Relaxed structures: SrTiP2O8

In SrTiP2O8, every Ti atom was replaced by Ge or Sn. Each began in the structure of SrTiP2O8, and the atoms and the lattice relaxed within its symmetry.

SrTiP2O8 (C2/m), relaxed in mBEEF (VASP):
{"group": "C2/m", "cell": {"a": 8.206, "b": 5.196, "c": 7.428, "beta": 92.95}, "sites": [["O", "4i", 0.1956, 0.5, 0.0939], ["O", "4i", 0.2225, 0, 0.5725], ["O", "8j", 0.034, 0.259, 0.3111], ["P", "4i", 0.1392, 0.5, 0.2823], ["Sr", "2a", 0, 0, 0], ["Ti", "2c", 0, 0, 0.5]]}

SrTiP2O8 (C2/m), relaxed in r2SCAN+D3(BJ) (our DFT code):
{"group": "C2/m", "cell": {"a": 8.047, "b": 5.202, "c": 7.317, "beta": 93.81}, "sites": [["O", "4i", 0.1936, 0.5, 0.0913], ["O", "4i", 0.2305, 0, 0.5628], ["O", "8j", 0.0236, 0.2581, 0.3067], ["P", "4i", 0.1324, 0.5, 0.2812], ["Sr", "2a", 0, 0, 0], ["Ti", "2c", 0, 0, 0.5]]}

SrGeP2O8 (C2/m), relaxed in mBEEF (VASP):
{"group": "C2/m", "cell": {"a": 7.93, "b": 5.078, "c": 7.426, "beta": 93.75}, "sites": [["Ge", "2c", 0, 0, 0.5], ["O", "4i", 0.1922, 0.5, 0.1051], ["O", "4i", 0.2263, 0, 0.555], ["O", "8j", 0.0253, 0.2528, 0.3163], ["P", "4i", 0.1362, 0.5, 0.2938], ["Sr", "2a", 0, 0, 0]]}

SrGeP2O8 (C2/m), relaxed in r2SCAN+D3(BJ) (our DFT code):
{"group": "C2/m", "cell": {"a": 7.796, "b": 5.085, "c": 7.306, "beta": 94.59}, "sites": [["Ge", "2c", 0, 0, 0.5], ["O", "4i", 0.1901, 0.5, 0.1017], ["O", "4i", 0.2335, 0, 0.5458], ["O", "8j", 0.0158, 0.252, 0.312], ["P", "4i", 0.1303, 0.5, 0.2926], ["Sr", "2a", 0, 0, 0]]}

SrSnP2O8 (C2/m), relaxed in mBEEF (VASP):
{"group": "C2/m", "cell": {"a": 8.191, "b": 5.245, "c": 7.605, "beta": 92.74}, "sites": [["O", "4i", 0.2022, 0.5, 0.1019], ["O", "4i", 0.2403, 0, 0.5631], ["O", "8j", 0.0277, 0.2601, 0.3003], ["P", "4i", 0.1363, 0.5, 0.2818], ["Sn", "2c", 0, 0, 0.5], ["Sr", "2a", 0, 0, 0]]}

SrSnP2O8 (C2/m), relaxed in r2SCAN+D3(BJ) (our DFT code):
{"group": "C2/m", "cell": {"a": 8.005, "b": 5.253, "c": 7.497, "beta": 93.85}, "sites": [["O", "4i", 0.1987, 0.5, 0.0997], ["O", "4i", 0.2477, 0, 0.5541], ["O", "8j", 0.0171, 0.259, 0.2965], ["P", "4i", 0.129, 0.5, 0.281], ["Sn", "2c", 0, 0, 0.5], ["Sr", "2a", 0, 0, 0]]}
